Relaxed surfaces of SrPd2As2 (I4/mmm)

Miller indices refer to the conventional cell with roughly a = 4.4 Å, c = 20.2 Å. A slab's termination, or an adsorbate's site, needn't be the most stable one. Unless it was free, the lattice is the bulk crystal's, which may come from another functional.

A (114) slab (16 As, 16 Pd and 8 Sr atoms), relaxed in r2SCAN:
40
Lattice="6.2421 0 0 3.121 12.0333 0 0 0 24.8102" pbc="T T F"
As 1.83 3.673 7.96
As 4.405 3.662 7.958
Pd 6.235 5.332 8.043
As 3.119 11.473 8.053
Sr 3.121 0.56 8.406
Sr 3.119 6.744 8.497
Pd 6.242 1.9 8.849
Pd 4.628 9.696 8.784
Pd 7.855 9.694 8.783
As 6.24 7.642 9.02
Pd 3.118 3.758 10.149
As 6.242 10.022 10.674
As 1.478 1.985 10.913
As 4.763 1.99 10.912
Sr 6.242 4.97 10.997
Pd 4.705 7.992 11.161
Pd 7.778 7.992 11.161
Sr 3.121 11.046 11.26
As 3.122 5.929 11.625
Pd 3.123 0.229 11.843
Pd 6.24 2.091 12.967
As 3.12 8.424 13.185
Sr 3.121 3.306 13.55
Pd 4.706 6.361 13.649
Pd 7.779 6.36 13.65
Sr 6.242 9.383 13.813
As 1.643 0.335 13.898
As 4.6 0.329 13.899
As 6.242 4.331 14.136
Pd 3.124 10.595 14.661
As 6.244 6.71 15.79
Pd 3.121 0.419 15.962
Pd 1.614 4.657 16.027
Pd 4.629 4.658 16.027
Sr 3.123 7.608 16.314
Sr 6.242 1.759 16.404
As 3.123 2.879 16.757
Pd 6.249 9.021 16.767
As 4.412 10.68 16.851
As 8.079 10.69 16.852

A (112) slab (32 As, 32 Pd and 16 Sr atoms), relaxed in r2SCAN:
80
Lattice="10.7507 0 0 0 12.4841 0 0 0 27.3465" pbc="T T F"
As 4.978 1.21 7.567
As 4.978 11.274 7.567
As 1.007 3.181 8.315
As 1.007 9.303 8.315
Sr 1.97 0 8.377
Sr 2.214 6.242 8.533
Pd 3.424 2.867 8.681
Pd 3.424 9.617 8.681
Pd 6.241 0 9.416
Pd 10.302 1.669 9.577
Pd 10.332 4.622 9.608
Pd 10.332 7.862 9.608
Pd 10.302 10.816 9.577
Pd 6.119 6.242 9.776
Sr 7.434 3.142 9.913
Sr 7.434 9.342 9.913
As 4.37 4.594 10.295
As 8.49 6.242 10.346
As 4.37 7.891 10.295
As 8.516 0 10.365
As 4.551 1.585 10.476
As 4.551 10.899 10.476
As 0.477 0 11.294
As 0.53 6.242 11.304
Sr 1.614 3.117 11.57
Sr 1.614 9.368 11.57
Pd 3.021 0 11.662
Pd 3.036 6.242 11.758
Pd 9.395 1.567 12.278
Pd 5.097 3.191 12.337
Pd 9.413 4.698 12.294
Pd 9.413 7.786 12.294
Pd 5.097 9.293 12.337
Pd 9.395 10.917 12.278
Sr 6.429 0 12.839
Sr 6.42 6.242 12.865
As 7.529 3.121 13.188
As 7.529 9.363 13.188
As 3.568 1.526 13.652
As 3.558 4.716 13.695
As 3.558 7.768 13.695
As 3.568 10.958 13.652
As 10.348 3.121 14.158
As 10.348 9.363 14.158
Sr 0.707 0 14.482
Sr 0.698 6.242 14.507
Pd 2.029 3.051 15.009
Pd 2.029 9.433 15.009
Pd 8.464 1.544 15.053
Pd 8.482 4.675 15.069
Pd 8.482 7.81 15.069
Pd 8.464 10.94 15.053
Pd 4.091 0 15.588
Pd 4.106 6.242 15.684
Sr 5.513 3.125 15.776
Sr 5.513 9.359 15.776
As 6.597 0 16.042
As 6.65 6.242 16.053
As 2.575 4.657 16.87
As 2.575 7.827 16.87
As 9.387 0 17
As 9.362 6.242 16.981
As 2.757 1.649 17.051
As 2.757 10.836 17.051
Sr 10.443 3.1 17.434
Sr 10.443 9.384 17.434
Pd 1.007 0 17.57
Pd 7.545 1.62 17.738
Pd 7.545 10.864 17.738
Pd 7.575 4.573 17.77
Pd 7.575 7.911 17.77
Pd 0.886 6.242 17.931
Pd 3.702 3.375 18.665
Pd 3.702 9.109 18.665
Sr 4.913 0 18.814
As 6.119 3.061 19.031
Sr 5.156 6.242 18.969
As 6.119 9.423 19.031
As 2.148 5.032 19.78
As 2.148 7.452 19.78

A (110) slab (16 As, 16 Pd and 8 Sr atoms), relaxed in r2SCAN:
40
Lattice="6.2421 0 0 -3.121 10.2877 0 0 0 27.8841" pbc="T T F"
Sr 0 2.289 7.894
As 3.121 1.185 8.024
Pd 3.121 3.626 8.072
As -1.328 5.119 8.954
As 1.328 5.119 8.954
Pd 1.631 0.085 9.603
Pd 4.611 0.085 9.603
Pd 3.121 6.215 10.534
Sr 0 7.685 10.699
Pd 0 3.991 10.803
As 3.121 8.819 10.843
As 0 1.443 11.027
Sr 3.121 2.575 10.957
As 1.62 5.169 12.303
As 4.622 5.169 12.303
Pd -1.571 10.267 12.473
Pd 1.571 10.267 12.473
Pd 0 6.309 13.891
Sr 3.121 7.656 13.86
As 0 8.828 13.897
As 3.121 1.459 13.987
Sr 0 2.632 14.025
Pd 3.121 3.978 13.993
Pd 1.55 0.021 15.411
Pd 4.692 0.021 15.411
As -1.501 5.119 15.581
As 1.501 5.119 15.581
Sr 0 7.713 16.927
As 3.121 8.845 16.857
As 0 1.469 17.041
Pd 3.121 6.297 17.081
Sr 3.121 2.602 17.185
Pd 0 4.073 17.35
Pd -1.49 10.202 18.281
Pd 1.49 10.202 18.281
As 1.793 5.168 18.93
As 4.449 5.168 18.93
Pd 0 6.662 19.812
As 0 9.102 19.861
Sr 3.121 7.999 19.991

A (116) slab (20 As, 20 Pd and 10 Sr atoms), relaxed in r2SCAN with the first 19 atoms held:
50
Lattice="6.2421 0 0 0 13.9106 0 0 0 26.6691" pbc="T T F"
As 0 8.653 11.294
Pd 1.561 6.558 11.497
Pd 4.682 6.558 11.497
As 3.121 4.463 11.7
Sr 3.121 9.478 12.045
Pd 0 0.503 12.316
As 1.561 12.463 12.651
As 4.682 12.463 12.651
Pd 0 10.512 12.986
Sr 3.121 1.537 13.258
As 3.121 6.552 13.602
Pd 1.561 4.457 13.805
Pd 4.682 4.457 13.805
As 0 2.362 14.008
Sr 0 7.377 14.353
Pd 3.121 12.313 14.625
As 1.561 10.362 14.959
As 4.682 10.362 14.959
Pd 3.121 8.412 15.294
As 1.923 3.01 7.728
As 4.319 3.01 7.728
Pd 0 4.478 8.037
Pd 0 1.569 8.483
Sr 3.121 5.904 8.715
As 3.121 10.533 9.106
As 0 6.573 9.331
Pd 1.581 8.666 9.374
Pd 4.661 8.666 9.374
Sr 0 11.652 9.7
Pd 3.121 2.64 9.947
As 1.519 0.703 10.266
As 4.723 0.703 10.266
Pd 3.121 12.618 10.564
Sr 0 3.655 11.008
Sr 0 13.312 15.459
As 0 4.535 15.924
Pd 1.578 2.389 16.033
Pd 4.664 2.389 16.033
As 3.121 0.351 16.187
Sr 3.121 5.283 16.615
Pd 0 10.058 16.976
Pd 0 6.572 17.334
As 1.845 8.207 17.537
As 4.397 8.207 17.537
Sr 3.121 11.261 17.834
Pd 1.549 0.249 18.119
Pd 4.693 0.249 18.119
As 3.121 2.368 18.225
As 0 12.279 18.439
Sr 0 2.921 18.664
